Relaxed crystal structures

AlAs (F-43m), relaxed in r2SCANh:
{"group": "F-43m", "cell": {"a": 5.67}, "sites": [["Al", "4a", 0, 0, 0], ["As", "4c", 0.25, 0.25, 0.25]]}

NaAlPo2 (Ibam), no spin, relaxed in r2SCAN+rVV10:
{"group": "Ibam", "cell": {"a": 8.843, "b": 8.048, "c": 6.996}, "sites": [["Na", "4a", 0, 0, 0.25], ["Al", "4b", 0.5, 0, 0.25], ["Po", "8j", 0.1682, 0.6869, 0]]}
